Relaxed surfaces of RhSbSe (P213)

Miller indices refer to the conventional cell with roughly a = 6.2 Å. A slab's termination, or an adsorbate's site, needn't be the most stable one. Unless it was free, the lattice is the bulk crystal's, which may come from another functional.

A (100) slab (8 Rh, 8 Sb and 8 Se atoms), relaxed in RPBE:
24
Lattice="6.3026 0 0 0 6.3026 0 0 0 25.3507" pbc="T T F"
Sb 2.231 0.925 7.2
Se 0.742 4.024 7.255
Rh 6.262 6.265 8.043
Rh 2.999 3.185 8.194
Se 3.861 5.568 8.616
Sb 5.48 2.396 8.703
Se 2.365 2.312 10.346
Sb 0.779 5.463 10.33
Rh 0.001 3.075 11.13
Rh 3.175 6.293 11.054
Se 5.528 0.723 11.852
Sb 3.914 3.888 11.873
Sb 2.388 0.736 13.478
Se 0.775 3.874 13.499
Rh 6.301 6.226 14.221
Rh 3.127 3.142 14.297
Sb 5.524 2.312 15.021
Se 3.938 5.464 15.004
Sb 0.822 5.547 16.648
Se 2.442 2.417 16.734
Rh 3.304 0.033 17.156
Rh 0.04 3.114 17.308
Se 5.561 0.873 18.095
Sb 4.072 4.077 18.15

A (100) slab with H added as an adsorbate (1 H, 8 Rh, 8 Sb and 8 Se atoms, net moment 0.3 μB), relaxed in RPBE with the first 16 atoms held:
25
Lattice="6.3026 0 0 0 6.3026 0 0 0 25.3507" pbc="T T F"
Sb 2.231 0.925 5.95
Se 0.742 4.024 6.005
Rh 6.262 6.265 6.793
Rh 2.999 3.185 6.944
Se 3.861 5.568 7.366
Sb 5.48 2.396 7.453
Se 2.365 2.312 9.096
Sb 0.779 5.463 9.08
Rh 3.175 6.293 9.804
Rh 0.001 3.075 9.88
Se 5.528 0.723 10.602
Sb 3.914 3.888 10.623
Sb 2.388 0.736 12.228
Se 0.775 3.874 12.249
Rh 3.127 3.142 13.047
Rh 6.301 6.226 12.971
Sb 5.511 2.299 13.744
Se 3.948 5.512 13.737
Se 2.367 2.389 15.435
Sb 0.735 5.521 15.47
Rh 3.164 0.039 16.089
Rh 6.268 3.046 16.067
Sb 3.986 4.019 16.843
Se 5.466 0.817 16.907
H 2.594 0.397 17.517

A (100) slab with H added as an adsorbate (1 H, 8 Rh, 8 Sb and 8 Se atoms, net moment 0.3 μB), relaxed in RPBE with the first 16 atoms held:
25
Lattice="6.3026 0 0 0 6.3026 0 0 0 25.3507" pbc="T T F"
Sb 2.231 0.925 5.95
Se 0.742 4.024 6.005
Rh 6.262 6.265 6.793
Rh 2.999 3.185 6.944
Se 3.861 5.568 7.366
Sb 5.48 2.396 7.453
Se 2.365 2.312 9.096
Sb 0.779 5.463 9.08
Rh 3.175 6.293 9.804
Rh 0.001 3.075 9.88
Se 5.528 0.723 10.602
Sb 3.914 3.888 10.623
Sb 2.388 0.736 12.228
Se 0.775 3.874 12.249
Rh 3.127 3.142 13.047
Rh 6.301 6.226 12.971
Sb 5.527 2.299 13.74
Se 3.938 5.486 13.739
Sb 0.784 5.52 15.442
Se 2.382 2.35 15.457
Rh 3.228 0.048 15.987
Rh 0.027 3.055 16.078
Sb 4.011 4.015 16.774
Se 5.51 0.827 16.903
H 3.545 3.576 18.391

A (100) slab with H added as an adsorbate (1 H, 8 Rh, 8 Sb and 8 Se atoms), relaxed in RPBE with the first 16 atoms held:
25
Lattice="6.3026 0 0 0 6.3026 0 0 0 25.3507" pbc="T T F"
Sb 2.231 0.925 5.95
Se 0.742 4.024 6.005
Rh 6.262 6.265 6.793
Rh 2.999 3.185 6.944
Se 3.861 5.568 7.366
Sb 5.48 2.396 7.453
Se 2.365 2.312 9.096
Sb 0.779 5.463 9.08
Rh 3.175 6.293 9.804
Rh 0.001 3.075 9.88
Se 5.528 0.723 10.602
Sb 3.914 3.888 10.623
Sb 2.388 0.736 12.228
Se 0.775 3.874 12.249
Rh 3.127 3.142 13.047
Rh 6.301 6.226 12.971
Sb 5.513 2.285 13.708
Se 3.927 5.489 13.778
Sb 0.842 5.61 15.426
Se 2.42 2.444 15.534
H 5.133 4.107 15.49
Rh 3.274 0.059 15.999
Rh 6.3 3.165 16.038
Se 5.534 0.869 16.892
Sb 3.905 4.077 17.107

A (100) slab with H added as an adsorbate (1 H, 8 Rh, 8 Sb and 8 Se atoms), relaxed in RPBE with the first 16 atoms held:
25
Lattice="6.3026 0 0 0 6.3026 0 0 0 25.3507" pbc="T T F"
Sb 2.231 0.925 5.95
Se 0.742 4.024 6.005
Rh 6.262 6.265 6.793
Rh 2.999 3.185 6.944
Se 3.861 5.568 7.366
Sb 5.48 2.396 7.453
Se 2.365 2.312 9.096
Sb 0.779 5.463 9.08
Rh 3.175 6.293 9.804
Rh 0.001 3.075 9.88
Se 5.528 0.723 10.602
Sb 3.914 3.888 10.623
Sb 2.388 0.736 12.228
Se 0.775 3.874 12.249
Rh 3.127 3.142 13.047
Rh 6.301 6.226 12.971
Sb 5.516 2.334 13.744
Se 3.939 5.468 13.763
Sb 0.878 5.409 15.34
Se 2.46 2.328 15.513
Rh 3.258 6.236 16.002
Rh 0.055 3.073 16.091
Se 5.549 0.792 16.77
Sb 4.045 3.96 16.968
H 5.877 0.428 18.193
